Relaxed surfaces of Sr5Sb2As (Pnma)

Miller indices refer to the conventional cell with roughly a = 13.3 Å, b = 9.9 Å, c = 8.7 Å. A slab's termination, or an adsorbate's site, needn't be the most stable one. Unless it was free, the lattice is the bulk crystal's, which may come from another functional.

A (001) slab (4 As, 8 Sb and 20 Sr atoms, net moment 3.1 μB), relaxed in RPBE with the first 16 atoms held:
32
Lattice="9.9841 0 0 0 13.4698 0 0 0 23.0361" pbc="T T F"
Sr 2.496 0.031 9.67
Sb 5.088 2.313 9.864
Sb 9.888 2.313 9.864
As 2.496 6.557 9.959
Sr 7.488 9.432 10.575
Sr 2.496 9.622 10.801
Sr 5.344 5.684 10.928
Sr 9.633 5.684 10.928
Sr 5.344 12.418 12.108
Sr 9.633 12.418 12.108
Sr 2.496 2.887 12.235
Sr 7.488 2.697 12.461
As 2.496 13.292 13.077
Sb 5.088 9.048 13.173
Sb 9.888 9.048 13.173
Sr 2.496 6.766 13.366
Sr 0.237 8.03 7.778
Sr 4.756 8.03 7.778
Sr 7.488 3.808 8.091
Sr 2.496 3.991 8.288
As 7.488 6.781 8.727
Sr 7.488 13.189 8.733
Sb 0.074 11.091 8.986
Sb 4.918 11.091 8.986
Sb 0.074 4.356 14.05
Sb 4.918 4.356 14.05
As 7.488 0.046 14.309
Sr 7.488 6.454 14.303
Sr 2.496 10.726 14.748
Sr 7.488 10.543 14.945
Sr 0.237 1.295 15.258
Sr 4.756 1.295 15.258

A (001) slab (4 As, 8 Sb and 20 Sr atoms, net moment 3.2 μB), relaxed in RPBE with the first 16 atoms held:
32
Lattice="9.9841 0 0 0 13.4698 0 0 0 23.0361" pbc="T T F"
Sr 0.237 8.03 6.528
Sr 4.756 8.03 6.528
Sr 7.488 3.808 6.841
Sr 2.496 3.991 7.038
As 7.488 6.781 7.477
Sr 7.488 13.189 7.483
Sb 0.074 11.091 7.736
Sb 4.918 11.091 7.736
Sr 2.496 0.031 8.42
Sb 5.088 2.313 8.614
Sb 9.888 2.313 8.614
As 2.496 6.557 8.709
Sr 7.488 9.432 9.325
Sr 2.496 9.622 9.551
Sr 5.344 5.684 9.678
Sr 9.633 5.684 9.678
Sr 5.324 12.47 10.869
Sr 9.652 12.47 10.869
Sr 2.496 3.003 10.991
Sr 7.488 2.704 11.236
As 2.496 0.002 11.99
Sb 5.045 9.141 12.217
Sb 9.931 9.141 12.217
Sr 2.496 6.706 12.643
Sb 0.033 4.402 12.831
Sb 4.959 4.402 12.831
As 7.488 0.114 13.063
Sr 7.488 6.577 13.066
Sr 2.496 10.861 13.614
Sr 7.488 10.661 13.827
Sr 0.234 1.356 14.049
Sr 4.758 1.356 14.049

A (001) slab with H added as an adsorbate (4 As, 1 H, 8 Sb and 20 Sr atoms, net moment 2.3 μB), relaxed in RPBE with the first 16 atoms held:
33
Lattice="9.9841 0 0 0 13.4698 0 0 0 23.0361" pbc="T T F"
Sr 0.237 8.03 6.528
Sr 4.756 8.03 6.528
Sr 7.488 3.808 6.841
Sr 2.496 3.991 7.038
As 7.488 6.781 7.477
Sr 7.488 13.189 7.483
Sb 0.074 11.091 7.736
Sb 4.918 11.091 7.736
Sr 2.496 0.031 8.42
Sb 5.088 2.313 8.614
Sb 9.888 2.313 8.614
As 2.496 6.557 8.709
Sr 7.488 9.432 9.325
Sr 2.496 9.622 9.551
Sr 5.344 5.684 9.678
Sr 9.633 5.684 9.678
H 7.488 5.428 10.768
Sr 5.317 12.482 10.854
Sr 9.659 12.482 10.854
Sr 2.496 2.983 11.017
Sr 7.488 2.832 11.267
As 2.496 13.426 11.975
Sb 5.046 9.105 12.167
Sb 9.931 9.105 12.167
Sr 2.496 6.666 12.665
Sb 0.098 4.351 12.917
Sb 4.894 4.351 12.917
As 7.488 0.089 13.007
Sr 7.488 6.439 12.977
Sr 2.496 10.817 13.583
Sr 7.488 10.62 13.775
Sr 0.228 1.309 14.048
Sr 4.764 1.309 14.048

A (121) slab (12 As, 24 Sb and 60 Sr atoms, net moment 12 μB), relaxed in r2SCAN+rVV10:
96
Lattice="15.6788 0 0 6.2263 17.4293 0 0 0 27.2669" pbc="T T F"
Sr 18.819 11.991 7.496
Sr 15.181 4.396 7.794
Sr 6.344 9.528 7.843
Sr 8.774 0.865 8.409
Sr 2.133 1.411 8.387
Sr 14.884 13.552 8.378
Sr 3.915 4.95 8.481
Sb 14.337 1.435 8.649
Sb 9.455 9.766 8.773
Sr 12.988 9.807 8.791
Sb 5.581 2.165 9.105
Sb 16.382 10.781 9.186
As 13.555 6.688 9.273
As 16.72 15.687 9.303
Sr 21.097 15.634 9.393
Sr 10.496 6.672 9.454
As 5.075 7.448 9.825
Sb 5.395 12.207 9.81
Sr 16.432 7.439 9.92
Sr 8.811 12.976 9.894
As 8.384 16.249 9.938
Sr 11.414 16.323 9.976
Sb 10.004 3.384 10.205
Sb 12.413 13.036 10.378
Sb 1.542 4.189 10.648
Sr 7.167 5.143 10.769
Sr 11.857 0.503 10.901
Sr 13.346 3.992 10.856
Sr 19.073 9.85 11.155
Sr 18.07 13.635 11.24
Sr 7.161 9.328 11.375
Sr 15.879 1.124 11.533
Sr 7.584 1.657 11.846
Sr 10.767 10.353 11.784
Sr 14.72 15.408 11.77
Sr 3.897 2.148 12.15
Sr 14.78 11.059 12.175
Sr 13.238 7.505 12.353
Sr 3.873 6.32 12.506
Sb 9.425 7.281 12.633
Sb 20.316 15.93 12.695
Sr 8.509 15.669 12.893
Sb 16.662 8.21 13.131
As 8.737 12.441 13.102
Sr 5.673 12.688 13.307
Sb 11.854 16.782 13.315
As 6.022 4.018 13.44
Sr 10.193 4.058 13.514
Sr 11.712 13.371 13.753
As 15.883 13.411 13.827
Sb 10.052 0.647 13.952
Sr 16.232 4.741 13.96
Sb 5.244 9.219 14.136
As 13.168 4.989 14.165
Sr 13.396 1.761 14.374
Sb 1.589 1.499 14.572
Sb 12.48 10.148 14.634
Sr 18.032 11.109 14.761
Sr 8.667 9.924 14.914
Sr 7.125 6.37 15.092
Sr 18.009 15.281 15.117
Sr 14.321 15.773 15.421
Sr 7.185 2.021 15.497
Sr 11.138 7.077 15.483
Sr 6.026 16.306 15.734
Sr 14.745 8.101 15.892
Sr 3.835 3.795 16.027
Sr 2.832 7.579 16.112
Sr 8.559 13.438 16.41
Sr 10.048 16.926 16.365
Sr 14.739 12.286 16.498
Sb 20.363 13.24 16.618
Sb 9.492 4.394 16.889
Sb 11.902 14.046 17.062
Sr 10.491 1.106 17.29
As 13.521 1.18 17.329
Sr 5.473 9.991 17.347
Sr 13.095 4.453 17.373
As 16.831 9.981 17.442
Sb 16.51 5.223 17.457
Sr 11.41 10.757 17.813
Sr 0.808 1.795 17.873
As 5.185 1.742 17.964
As 8.35 10.741 17.994
Sb 5.523 6.649 18.081
Sb 16.324 15.264 18.162
Sr 8.917 7.622 18.476
Sb 12.45 7.663 18.494
Sb 7.568 15.995 18.617
Sr 17.99 12.479 18.786
Sr 7.021 3.878 18.889
Sr 19.772 16.018 18.88
Sr 13.131 16.564 18.858
Sr 15.561 7.901 19.423
Sr 6.724 13.033 19.473
Sr 3.086 5.438 19.771

A (001) slab (8 As, 16 Sb and 40 Sr atoms, net moment 4 μB), relaxed in r2SCAN+rVV10:
64
Lattice="9.8348 0 0 0 13.1043 0 0 0 31.5161" pbc="T T F"
Sr 0.231 7.835 7.754
Sr 4.687 7.835 7.754
Sr 7.376 3.798 8.076
Sr 2.459 3.978 8.207
Sr 7.376 12.901 8.7
As 7.376 6.67 8.765
Sb 0.045 10.794 8.928
Sb 4.872 10.794 8.928
Sr 2.459 13.012 9.099
Sb 4.954 2.304 9.661
Sb 9.799 2.304 9.661
As 2.459 6.531 9.784
Sr 7.376 9.212 10.564
Sr 5.233 5.636 10.932
Sr 9.519 5.636 10.932
Sr 2.459 9.493 10.867
Sr 5.255 12.137 11.944
Sr 9.497 12.137 11.944
Sr 2.459 2.683 12.075
Sr 7.376 2.599 12.292
As 2.459 12.853 12.942
Sb 5.023 8.752 13.106
Sb 9.729 8.752 13.106
Sr 2.459 6.548 13.266
Sr 7.376 6.468 13.988
Sb 0.108 4.226 14.1
Sb 4.81 4.226 14.1
As 7.376 0.141 14.226
Sr 2.459 10.413 14.87
Sr 7.376 10.22 15.087
Sr 0.356 0.931 15.176
Sr 4.562 0.931 15.176
Sr 0.356 7.483 16.34
Sr 4.562 7.483 16.34
Sr 7.376 3.668 16.429
Sr 2.459 3.861 16.646
As 7.376 6.694 17.29
Sb 0.108 10.778 17.416
Sb 4.81 10.778 17.416
Sr 7.376 13.02 17.528
Sr 2.459 13.1 18.25
Sb 5.023 2.2 18.41
Sb 9.729 2.2 18.41
As 2.459 6.301 18.574
Sr 7.376 9.152 19.224
Sr 2.459 9.235 19.441
Sr 5.255 5.585 19.572
Sr 9.497 5.585 19.572
Sr 2.459 2.941 20.649
Sr 5.233 12.188 20.584
Sr 9.519 12.188 20.584
Sr 7.376 2.66 20.953
As 2.459 13.083 21.732
Sb 4.954 8.857 21.855
Sb 9.799 8.857 21.855
Sr 2.459 6.459 22.417
Sb 0.045 4.241 22.588
Sb 4.872 4.241 22.588
As 7.376 0.118 22.751
Sr 7.376 6.349 22.816
Sr 2.459 10.531 23.309
Sr 7.376 10.35 23.44
Sr 0.231 1.283 23.762
Sr 4.687 1.283 23.762

A (301) slab (12 As, 24 Sb and 60 Sr atoms, net moment 11.3 μB), relaxed in r2SCAN+rVV10 with the first 40 atoms held:
96
Lattice="9.8348 0 0 0 28.9593 0 0 0 26.9308" pbc="T T F"
Sr 7.376 0.311 11.326
Sr 7.376 6.13 11.391
Sr 2.459 6.414 11.44
Sr 2.459 14.818 11.38
Sr 7.376 22.545 11.595
Sr 2.459 22.83 11.645
Sr 7.376 14.141 11.655
Sr 2.459 28.649 11.71
Sr 5.276 26.107 11.869
Sr 9.476 26.107 11.869
Sr 7.376 18.434 12.494
Sr 2.459 18.306 12.753
As 2.459 25.608 13.006
Sb 0.102 20.776 13.152
Sb 4.816 20.776 13.152
Sr 5.276 8.77 13.318
Sr 9.476 8.77 13.318
As 7.376 11.3 13.344
Sb 5.019 16.005 13.262
Sb 9.733 16.005 13.262
As 2.459 9.983 13.587
Sr 0.359 12.512 13.612
Sr 4.558 12.512 13.612
Sb 0.102 5.278 13.668
Sb 4.816 5.278 13.668
Sb 5.019 0.507 13.779
Sb 9.733 0.507 13.779
As 7.376 24.634 13.925
Sr 7.376 2.977 14.177
Sr 2.459 2.848 14.436
Sr 0.359 24.135 15.062
Sr 4.558 24.135 15.062
Sr 7.376 21.593 15.221
Sr 2.459 7.142 15.276
Sr 7.376 27.412 15.286
Sr 2.459 27.697 15.336
Sr 7.376 14.869 15.491
Sr 2.459 15.153 15.54
Sr 7.376 6.465 15.55
Sr 2.459 20.972 15.605
Sr 7.376 22.046 7.649
Sr 2.459 8.179 7.736
Sr 7.376 1.262 7.755
Sr 2.459 1.27 7.968
Sr 5.091 5.193 8.138
Sr 9.662 5.193 8.138
Sr 7.376 25.943 8.547
Sr 2.459 25.723 8.785
As 2.459 4.051 9.185
Sb 0.046 28.341 9.182
Sb 4.871 28.341 9.182
As 7.376 18.854 9.311
Sr 5.093 16.352 9.382
Sr 9.659 16.352 9.382
Sb 4.996 23.541 9.404
Sb 9.756 23.541 9.404
As 2.459 17.935 9.688
Sb 4.946 8.07 9.818
Sb 9.806 8.07 9.818
Sr 0.279 20.141 9.822
Sr 4.638 20.141 9.822
As 7.376 3.417 9.877
Sr 7.376 10.693 10.046
Sb 0.072 13.059 9.968
Sb 4.846 13.059 9.968
Sr 2.459 10.762 10.531
Sr 0.331 2.878 11.199
Sr 4.586 2.878 11.199
Sr 5.249 18.405 15.731
Sr 9.503 18.405 15.731
Sr 7.376 10.521 16.4
Sr 2.459 10.59 16.884
Sb 4.989 8.224 16.963
Sb 9.763 8.224 16.963
Sr 5.197 1.142 17.109
Sr 9.556 1.142 17.109
Sb 0.029 13.212 17.113
Sb 4.888 13.212 17.113
As 2.459 17.866 17.054
As 7.376 3.347 17.242
Sr 0.175 4.93 17.549
Sr 4.742 4.93 17.549
Sb 0.078 26.701 17.526
Sb 4.839 26.701 17.526
As 2.459 2.429 17.62
As 7.376 17.232 17.745
Sb 4.964 21.901 17.749
Sb 9.788 21.901 17.749
Sr 7.376 24.519 18.146
Sr 2.459 24.299 18.384
Sr 0.173 16.09 18.793
Sr 4.744 16.09 18.793
Sr 7.376 20.012 18.963
Sr 7.376 13.104 19.195
Sr 2.459 20.021 19.176
Sr 2.459 28.196 19.282
